Relaxed structures from a DFT study of H2 adsorbed on Al/Sc-terminated Al3Sc(111) precovered with 13.8 Al per nm²

They can include metastable forms and reference structures, such as a clean host or a free molecule. Learned potentials proposed many of the starting structures, and made any amorphous part.

A slab (Al64H2Sc16), relaxed in rev-vdW-DF2 with the first 32 atoms held:
82
Lattice="11.5808 0 0 -5.7904 10.0292 0 0 0 27.5" pbc="T T F"
Sc 0 0 6
Al 2.895 0 6
Sc 5.79 0 6
Al 8.686 0 6
Al -1.448 2.507 6
Al 1.448 2.507 6
Al 4.343 2.507 6
Al 7.238 2.507 6
Sc -2.895 5.015 6
Al 0 5.015 6
Sc 2.895 5.015 6
Al 5.79 5.015 6
Al -4.343 7.522 6
Al -1.448 7.522 6
Al 1.448 7.522 6
Al 4.343 7.522 6
Al 1.448 0.836 8.364
Al 4.343 0.836 8.364
Al 7.238 0.836 8.364
Al 10.133 0.836 8.364
Sc 0 3.343 8.364
Al 2.895 3.343 8.364
Sc 5.79 3.343 8.364
Al 8.686 3.343 8.364
Al -1.448 5.85 8.364
Al 1.448 5.85 8.364
Al 4.343 5.85 8.364
Al 7.238 5.85 8.364
Sc -2.895 8.358 8.364
Al 0 8.358 8.364
Sc 2.895 8.358 8.364
Al 5.79 8.358 8.364
Al -0.003 1.691 10.744
Sc 2.89 1.674 10.748
Al 5.788 1.691 10.744
Sc 8.681 1.674 10.748
Al -1.445 4.178 10.736
Al 1.429 4.171 10.744
Al 4.345 4.177 10.736
Al 7.22 4.171 10.744
Al -2.898 6.706 10.744
Sc -0.005 6.689 10.748
Al 2.893 6.706 10.744
Sc 5.786 6.689 10.747
Al -4.34 9.192 10.736
Al -1.466 9.186 10.744
Al 1.45 9.192 10.736
Al 4.324 9.186 10.743
Sc 5.78 0.006 13.056
Sc 11.57 0.006 13.055
Sc 2.884 5.02 13.055
Sc 8.675 5.021 13.056
Al 2.89 0.002 13.182
Al 8.68 0.002 13.181
Al 1.433 2.515 13.196
Al 4.339 2.511 13.182
Al 7.224 2.516 13.197
Al 10.129 2.511 13.183
Al -0.006 5.016 13.183
Al 5.785 5.017 13.182
Al -1.462 7.53 13.197
Al 1.443 7.526 13.182
Al 4.329 7.53 13.193
Al 7.233 7.526 13.182
Al 1.472 0.861 15.533
Al 7.263 0.862 15.534
Al 2.885 3.309 15.533
Al 8.676 3.309 15.533
Al -1.423 5.875 15.534
Al 4.366 5.877 15.53
Al -0.01 8.323 15.534
Al 5.779 8.324 15.531
Al 4.318 0.85 15.552
Al 10.108 0.85 15.551
Al 1.424 5.865 15.551
Al 7.212 5.865 15.552
Al 0.03 3.326 15.693
Al 5.82 3.327 15.694
Al -2.866 8.34 15.694
Al 2.923 8.341 15.685
H 4.041 7.694 18.886
H 3.751 7.776 19.575

A slab (Al64H2Sc16), relaxed in rev-vdW-DF2 with the first 32 atoms held:
82
Lattice="11.5808 0 0 -5.7904 10.0292 0 0 0 27.5" pbc="T T F"
Sc 0 0 6
Al 2.895 0 6
Sc 5.79 0 6
Al 8.686 0 6
Al -1.448 2.507 6
Al 1.448 2.507 6
Al 4.343 2.507 6
Al 7.238 2.507 6
Sc -2.895 5.015 6
Al 0 5.015 6
Sc 2.895 5.015 6
Al 5.79 5.015 6
Al -4.343 7.522 6
Al -1.448 7.522 6
Al 1.448 7.522 6
Al 4.343 7.522 6
Al 1.448 0.836 8.364
Al 4.343 0.836 8.364
Al 7.238 0.836 8.364
Al 10.133 0.836 8.364
Sc 0 3.343 8.364
Al 2.895 3.343 8.364
Sc 5.79 3.343 8.364
Al 8.686 3.343 8.364
Al -1.448 5.85 8.364
Al 1.448 5.85 8.364
Al 4.343 5.85 8.364
Al 7.238 5.85 8.364
Sc -2.895 8.358 8.364
Al 0 8.358 8.364
Sc 2.895 8.358 8.364
Al 5.79 8.358 8.364
Al -0.003 1.691 10.744
Sc 2.89 1.674 10.748
Al 5.788 1.691 10.744
Sc 8.681 1.674 10.748
Al -1.446 4.178 10.736
Al 1.429 4.171 10.744
Al 4.345 4.178 10.736
Al 7.22 4.171 10.744
Al -2.898 6.706 10.744
Sc -0.005 6.689 10.748
Al 2.892 6.706 10.744
Sc 5.785 6.689 10.748
Al -4.341 9.192 10.736
Al -1.466 9.186 10.744
Al 1.45 9.192 10.736
Al 4.324 9.186 10.744
Sc 5.779 0.007 13.055
Sc 11.57 0.007 13.055
Sc 2.884 5.021 13.055
Sc 8.675 5.021 13.057
Al 2.889 0.002 13.182
Al 8.68 0.002 13.181
Al 1.434 2.515 13.196
Al 4.339 2.512 13.182
Al 7.224 2.515 13.197
Al 10.129 2.511 13.183
Al -0.006 5.016 13.183
Al 5.784 5.016 13.183
Al -1.461 7.53 13.197
Al 1.443 7.526 13.181
Al 4.33 7.53 13.195
Al 7.233 7.526 13.183
Al 1.472 0.861 15.533
Al 7.262 0.86 15.534
Al 2.886 3.309 15.533
Al 8.676 3.309 15.534
Al -1.423 5.876 15.535
Al 4.365 5.877 15.534
Al -0.009 8.325 15.534
Al 5.779 8.325 15.534
Al 10.107 0.848 15.552
Al 4.318 0.85 15.551
Al 1.425 5.867 15.552
Al 7.212 5.865 15.553
Al 0.03 3.326 15.692
Al 5.82 3.326 15.693
Al -2.866 8.341 15.692
Al 2.925 8.341 15.684
H 2.794 7.776 19.023
H 2.983 8.413 19.376

A slab (Al64H2Sc16), relaxed in rev-vdW-DF2 with the first 32 atoms held:
82
Lattice="11.5808 0 0 -5.7904 10.0292 0 0 0 27.5" pbc="T T F"
Sc 0 0 6
Al 2.895 0 6
Sc 5.79 0 6
Al 8.686 0 6
Al -1.448 2.507 6
Al 1.448 2.507 6
Al 4.343 2.507 6
Al 7.238 2.507 6
Sc -2.895 5.015 6
Al 0 5.015 6
Sc 2.895 5.015 6
Al 5.79 5.015 6
Al -4.343 7.522 6
Al -1.448 7.522 6
Al 1.448 7.522 6
Al 4.343 7.522 6
Al 1.448 0.836 8.364
Al 4.343 0.836 8.364
Al 7.238 0.836 8.364
Al 10.133 0.836 8.364
Sc 0 3.343 8.364
Al 2.895 3.343 8.364
Sc 5.79 3.343 8.364
Al 8.686 3.343 8.364
Al -1.448 5.85 8.364
Al 1.448 5.85 8.364
Al 4.343 5.85 8.364
Al 7.238 5.85 8.364
Sc -2.895 8.358 8.364
Al 0 8.358 8.364
Sc 2.895 8.358 8.364
Al 5.79 8.358 8.364
Al -0.003 1.691 10.744
Sc 2.89 1.674 10.748
Al 5.788 1.691 10.744
Sc 8.681 1.674 10.748
Al -1.445 4.178 10.736
Al 1.429 4.171 10.744
Al 4.345 4.178 10.736
Al 7.22 4.171 10.744
Al -2.898 6.706 10.744
Sc -0.005 6.689 10.747
Al 2.893 6.706 10.744
Sc 5.785 6.689 10.748
Al -4.341 9.192 10.736
Al -1.466 9.186 10.744
Al 1.45 9.192 10.736
Al 4.325 9.186 10.744
Sc 5.779 0.007 13.055
Sc 11.57 0.006 13.056
Sc 2.884 5.021 13.056
Sc 8.674 5.021 13.055
Al 2.889 0.002 13.183
Al 8.68 0.001 13.183
Al 1.433 2.516 13.197
Al 4.339 2.512 13.182
Al 7.224 2.515 13.196
Al 10.129 2.512 13.183
Al -0.006 5.016 13.181
Al 5.784 5.016 13.182
Al -1.462 7.53 13.194
Al 1.443 7.526 13.181
Al 4.328 7.53 13.197
Al 7.234 7.526 13.183
Al 1.472 0.862 15.534
Al 7.262 0.861 15.533
Al 2.885 3.31 15.534
Al 8.675 3.31 15.533
Al -1.424 5.876 15.529
Al 4.366 5.876 15.533
Al -0.011 8.324 15.529
Al 5.78 8.324 15.534
Al 4.318 0.85 15.551
Al 10.108 0.85 15.552
Al 1.422 5.865 15.55
Al 7.213 5.865 15.552
Al 0.029 3.327 15.695
Al 5.82 3.326 15.693
Al -2.865 8.341 15.694
Al 2.924 8.34 15.695
H -0.375 6.816 18.878
H -0.402 6.867 19.628

A slab (Al64H2Sc16), relaxed in rev-vdW-DF2 with the first 32 atoms held:
82
Lattice="11.5808 0 0 -5.7904 10.0292 0 0 0 27.5" pbc="T T F"
Sc 0 0 6
Al 2.895 0 6
Sc 5.79 0 6
Al 8.686 0 6
Al -1.448 2.507 6
Al 1.448 2.507 6
Al 4.343 2.507 6
Al 7.238 2.507 6
Sc -2.895 5.015 6
Al 0 5.015 6
Sc 2.895 5.015 6
Al 5.79 5.015 6
Al -4.343 7.522 6
Al -1.448 7.522 6
Al 1.448 7.522 6
Al 4.343 7.522 6
Al 1.448 0.836 8.364
Al 4.343 0.836 8.364
Al 7.238 0.836 8.364
Al 10.133 0.836 8.364
Sc 0 3.343 8.364
Al 2.895 3.343 8.364
Sc 5.79 3.343 8.364
Al 8.686 3.343 8.364
Al -1.448 5.85 8.364
Al 1.448 5.85 8.364
Al 4.343 5.85 8.364
Al 7.238 5.85 8.364
Sc -2.895 8.358 8.364
Al 0 8.358 8.364
Sc 2.895 8.358 8.364
Al 5.79 8.358 8.364
Al -0.002 1.691 10.744
Sc 2.89 1.674 10.748
Al 5.788 1.691 10.743
Sc 8.681 1.674 10.748
Al -1.445 4.178 10.736
Al 1.429 4.171 10.744
Al 4.345 4.178 10.736
Al 7.22 4.171 10.744
Al -2.898 6.706 10.744
Sc -0.005 6.689 10.748
Al 2.893 6.706 10.744
Sc 5.785 6.689 10.748
Al -4.34 9.192 10.736
Al -1.466 9.186 10.744
Al 1.45 9.192 10.736
Al 4.325 9.186 10.744
Sc 5.78 0.006 13.055
Sc 11.57 0.006 13.055
Sc 2.885 5.021 13.057
Sc 8.675 5.021 13.055
Al 2.89 0.002 13.181
Al 8.68 0.002 13.182
Al 1.434 2.515 13.197
Al 4.339 2.511 13.183
Al 7.224 2.515 13.196
Al 10.129 2.512 13.182
Al -0.006 5.016 13.183
Al 5.785 5.016 13.183
Al -1.461 7.53 13.195
Al 1.443 7.526 13.183
Al 4.329 7.53 13.197
Al 7.234 7.526 13.181
Al 1.472 0.859 15.534
Al 7.263 0.861 15.533
Al 2.886 3.309 15.534
Al 8.676 3.31 15.533
Al -1.425 5.878 15.534
Al 4.368 5.876 15.534
Al -0.012 8.325 15.533
Al 5.783 8.325 15.534
Al 4.318 0.848 15.551
Al 10.109 0.85 15.551
Al 1.422 5.865 15.553
Al 7.215 5.866 15.552
Al 0.03 3.326 15.693
Al 5.82 3.326 15.693
Al -2.867 8.341 15.688
Al 2.925 8.341 15.693
H -2.568 7.966 19.166
H -2.861 8.655 19.234
